Relaxed surfaces of LaRhSbO6 (P312)

Miller indices refer to the conventional cell with roughly a = 5.3 Å, c = 5.2 Å. A slab's termination, or an adsorbate's site, needn't be the most stable one. Unless it was free, the lattice is the bulk crystal's, which may come from another functional.

A (10-11) slab (4 La, 24 O, 4 Rh and 4 Sb atoms, net moment 4 μB), relaxed in r2SCAN with the first 14 atoms held:
36
Lattice="5.2271 0 0 -2.5131 6.9741 0 0 0 28.2202" pbc="T T F"
Rh 0.026 4.005 11.818
O 4.296 2.244 12.125
La 5.188 0.015 12.384
O -1.562 4.709 12.688
Sb 2.663 2.979 12.974
O 1.964 1.131 13.393
O 1.003 3.877 13.58
O 4.281 0.063 14.64
O 3.333 2.818 14.832
Rh 2.581 0.977 15.229
O -0.89 6.19 15.535
La 0.002 3.961 15.795
O 0.992 1.68 16.098
Sb 2.704 6.925 16.384
O -0.868 6.056 7.828
O 0.765 1.788 8.111
Rh 0.154 0.102 8.456
O 1.861 5.263 8.688
La 2.635 2.965 9.124
O 3.591 0.76 9.186
Sb 0.2 5.957 9.486
O -0.571 4.136 9.941
O -1.483 6.921 10.146
O 1.728 3.061 11.219
O 0.804 5.838 11.369
O 1.894 5.166 16.85
O 3.574 0.919 16.997
O -0.984 4.04 17.962
O -1.878 6.795 18.274
Rh 2.591 4.941 18.742
La 2.761 0.915 19.13
O 1.677 3.213 19.053
Sb -0.106 3.864 19.674
O 0.918 5.596 19.656
O -0.727 2.148 20.194
O -1.638 4.939 20.375

A (2-1-12) slab (6 La, 36 O, 6 Rh and 6 Sb atoms, net moment 6 μB), relaxed in r2SCAN:
54
Lattice="7.4836 0 0 0 9.0192 0 0 0 27.3872" pbc="T T F"
O 7.29 0.046 7.867
O 1.943 7.318 8.779
O 1.961 1.595 8.859
Rh 0.153 1.475 9.129
Sb 0.105 7.608 9.15
O 5.612 7.347 9.296
La 3.683 8.909 9.251
O 5.568 1.601 9.433
O 5.161 4.533 9.647
O 0.285 0.071 10.45
O 0.082 3.008 10.438
O 0.05 6.086 10.438
Sb 5.599 2.976 10.846
Rh 5.609 5.973 10.791
La 1.888 4.494 11.041
O 3.62 2.827 11.297
O 3.625 6.185 11.253
O 3.491 9.002 11.51
O 5.854 4.493 12.119
O 5.702 7.353 12.323
O 5.727 1.692 12.356
Rh 3.736 1.538 12.781
Sb 3.769 7.477 12.761
La 7.381 0.012 12.934
O 1.787 7.357 13.135
O 1.74 1.623 13.183
O 1.558 4.482 13.332
O 4.03 8.992 14.056
O 3.848 6.133 14.204
O 3.801 2.848 14.252
La 5.69 4.521 14.453
Sb 1.819 2.968 14.626
Rh 1.851 6.048 14.606
O 7.344 6.202 15.032
O 7.369 2.844 15.065
O 7.218 9.003 15.268
O 2.097 4.493 15.877
O 1.963 1.675 16.134
O 1.968 7.336 16.09
La 3.7 9.004 16.346
Sb 7.473 7.485 16.541
Rh 7.463 1.463 16.597
O 5.538 1.577 16.949
O 5.303 4.581 16.937
O 5.506 7.517 16.949
O 0.427 0.024 17.74
O 0.02 6.111 17.955
O 7.46 2.838 18.091
La 1.905 4.399 18.137
Sb 5.483 3.099 18.237
Rh 5.435 5.985 18.259
O 3.627 6.104 18.528
O 3.644 2.808 18.608
O 5.782 4.556 19.52

A (11-22) slab (6 La, 36 O, 6 Rh and 6 Sb atoms, net moment 6 μB), relaxed in r2SCAN with the first 18 atoms held:
54
Lattice="7.413 0 0 -0.1707 9.1203 0 0 0 25.4467" pbc="T T F"
O 2.427 0.004 11.497
O 2.17 2.862 11.712
O 2.152 6.204 11.71
La 0.028 0.023 11.77
Sb 3.672 1.515 11.804
Rh 3.588 7.62 11.774
O 5.079 2.907 11.896
O 5.065 6.237 11.904
O 4.789 9.11 12.111
O 0.484 4.563 13.336
O 0.38 1.643 13.549
Rh 1.816 3.059 13.612
La 5.498 4.582 13.608
Sb 1.729 6.074 13.642
O 0.228 7.421 13.551
O 3.293 1.676 13.742
O 3.137 7.467 13.734
O 3.017 4.549 13.949
O 6.264 0.078 7.743
O 5.842 2.742 8.048
O 5.908 6.405 8.028
O 1.421 0.124 8.136
O 1.369 2.928 8.142
Sb 0.059 1.583 8.247
Rh -0.02 7.591 8.171
La 3.843 0.003 8.346
O 1.402 6.446 8.302
O 4.218 4.561 9.631
La 1.803 4.6 9.821
O 4.006 7.456 9.824
O 4.069 1.644 9.851
Rh 5.535 3.067 9.918
Sb 5.46 6.065 9.945
O 6.931 7.475 10.041
O 7.009 1.653 10.13
O 6.758 4.56 10.214
O 5.776 6.183 15.306
O 5.955 9.098 15.25
O 5.866 2.882 15.381
Sb -0.024 1.512 15.502
Rh 7.224 7.626 15.513
La 3.487 9.05 15.545
O 1.366 2.957 15.594
O 1.327 6.235 15.594
O 1.247 0.031 15.819
La 1.564 4.616 17.106
O 4.065 1.757 17.163
Rh 5.383 2.99 17.24
Sb 5.301 6.1 17.18
O 4.014 4.568 17.263
O 3.91 7.363 17.279
O 6.947 1.898 17.409
O 6.909 7.276 17.39
O 6.559 4.631 17.709

A (0001) slab (4 La, 24 O, 4 Rh and 4 Sb atoms, net moment 4 μB), relaxed in r2SCAN:
36
Lattice="5.2861 0 0 0 9.0192 0 0 0 26.0697" pbc="T T F"
La 5.27 8.841 8.448
O 3.226 0.051 9.236
O 3.927 6.474 9.17
O 1.245 7.223 9.184
O 0.915 1.649 9.32
O 3.598 2.748 9.297
O 0.724 4.502 9.328
Rh 0.149 5.982 10.332
Rh 2.615 1.58 10.422
Sb 5.234 3.04 10.421
Sb 2.781 7.475 10.429
O 4.49 7.536 11.397
O 1.933 8.954 11.434
O 4.301 1.688 11.547
O 1.628 2.826 11.546
O 4.556 4.578 11.48
O 1.785 6.147 11.499
La 0.093 0.012 13.021
La 2.713 4.521 13.049
O 3.791 6.197 14.522
O 1.177 7.335 14.523
O 3.535 0.068 14.59
O 1.02 1.638 14.571
O 0.873 4.444 14.636
O 3.601 3.026 14.672
Sb 0.025 2.966 15.641
Rh 0.191 6.09 15.648
Sb 2.858 7.55 15.649
Rh 2.656 1.473 15.737
O 1.891 6.159 16.75
O 2.082 9.011 16.742
O 4.865 4.56 16.834
O 4.493 7.258 16.773
O 4.164 1.965 16.899
O 1.56 2.713 16.886
La 2.822 4.331 17.621

A (0001) slab (6 La, 36 O, 6 Rh and 6 Sb atoms, net moment 6 μB), relaxed in r2SCAN with the first 20 atoms held:
54
Lattice="5.2861 0 0 0 9.0192 0 0 0 31.2845" pbc="T T F"
La 0.081 0.045 13.035
La 2.724 4.555 13.035
O 1.074 1.661 14.529
O 3.726 2.82 14.539
O 3.717 6.171 14.529
O 1.083 7.33 14.539
O 0.838 4.5 14.568
O 3.481 9.01 14.568
Rh 2.765 1.542 15.642
Sb 0.122 2.996 15.642
Rh 0.122 6.052 15.642
Sb 2.765 7.506 15.642
O 1.804 2.82 16.746
O 4.692 4.5 16.716
O 4.447 7.33 16.746
O 2.049 9.01 16.716
O 4.456 1.661 16.756
O 1.813 6.171 16.756
La 0.163 0.045 18.25
La 2.806 4.555 18.25
La 5.274 8.859 8.447
O 3.231 0.064 9.238
O 3.926 6.495 9.179
O 1.245 7.244 9.195
O 0.922 1.675 9.297
O 3.603 2.763 9.277
O 0.722 4.53 9.32
Rh 0.147 6.001 10.337
Rh 2.617 1.601 10.407
Sb 5.237 3.057 10.403
Sb 2.781 7.498 10.439
O 4.483 7.541 11.419
O 1.922 8.978 11.43
O 4.307 1.696 11.52
O 1.635 2.856 11.522
O 4.55 4.588 11.467
O 1.788 6.16 11.504
O 3.623 0.079 19.817
O 1.099 1.65 19.78
O 3.866 6.206 19.764
O 1.252 7.366 19.762
O 3.69 3.031 19.866
O 0.964 4.468 19.855
Sb 0.106 2.988 20.846
Rh 2.74 1.492 20.948
Rh 0.27 6.11 20.878
Sb 2.936 7.567 20.882
O 2.165 0.02 21.965
O 4.941 4.574 22.047
O 1.965 6.184 21.987
O 4.57 7.272 22.008
O 4.247 1.985 22.105
O 1.642 2.734 22.09
La 2.899 4.35 22.838

A (2-1-12) slab (9 La, 54 O, 9 Rh and 9 Sb atoms, net moment 9 μB), relaxed in r2SCAN with the first 27 atoms held:
81
Lattice="7.4836 0 0 0 9.0192 0 0 0 32.9126" pbc="T T F"
O 3.977 9.01 14.042
O 3.822 2.82 14.234
O 3.835 6.171 14.235
Sb 1.846 2.996 14.614
La 5.588 4.555 14.614
Rh 1.846 6.052 14.614
O 7.354 2.82 14.995
O 7.341 6.171 14.994
O 7.199 9.01 15.187
O 2.081 4.5 15.884
O 1.939 1.661 16.077
O 1.926 7.33 16.076
La 3.692 0.045 16.456
Rh 7.434 1.542 16.456
Sb 7.434 7.506 16.456
O 5.445 1.661 16.836
O 5.459 7.33 16.837
O 5.303 4.5 17.029
O 0.185 9.01 17.725
O 0.03 2.82 17.918
O 0.043 6.171 17.919
Sb 5.538 2.996 18.298
La 1.797 4.555 18.298
Rh 5.538 6.052 18.298
O 3.563 2.82 18.678
O 3.55 6.171 18.678
O 3.408 9.01 18.871
O 7.265 0.053 7.867
O 1.951 1.6 8.836
O 1.937 7.321 8.777
Rh 0.141 1.488 9.118
Sb 0.097 7.609 9.146
La 3.682 8.932 9.249
O 5.608 7.35 9.322
O 5.569 1.623 9.45
O 5.178 4.545 9.677
O 0.297 0.084 10.428
O 0.091 3.015 10.445
O 0.055 6.107 10.467
Rh 5.613 5.979 10.829
Sb 5.615 2.995 10.88
La 1.894 4.513 11.032
O 3.622 2.815 11.287
O 3.632 6.186 11.283
O 3.451 9.004 11.503
O 5.834 4.495 12.178
O 5.72 1.667 12.348
O 5.695 7.386 12.332
Rh 3.726 1.541 12.768
Sb 3.768 7.498 12.776
La 7.408 0.027 12.863
O 1.737 1.668 13.148
O 1.777 7.328 13.131
O 1.61 4.501 13.323
O 5.774 4.501 19.589
O 5.648 1.668 19.764
O 5.608 7.328 19.782
La 7.46 0.027 20.05
Rh 3.658 1.541 20.144
Sb 3.617 7.498 20.137
O 1.664 1.667 20.564
O 1.69 7.386 20.581
O 1.551 4.495 20.734
O 3.933 9.004 21.41
O 3.763 2.815 21.626
O 3.753 6.186 21.629
La 5.49 4.513 21.881
Sb 1.77 2.995 22.033
Rh 1.771 5.979 22.083
O 7.329 6.107 22.446
O 7.087 0.084 22.485
O 7.293 3.015 22.467
O 2.207 4.545 23.235
O 1.815 1.623 23.463
O 1.776 7.35 23.591
La 3.702 8.932 23.664
Rh 7.244 1.488 23.795
Sb 7.287 7.609 23.767
O 5.433 1.6 24.077
O 5.447 7.321 24.136
O 0.12 0.053 25.046
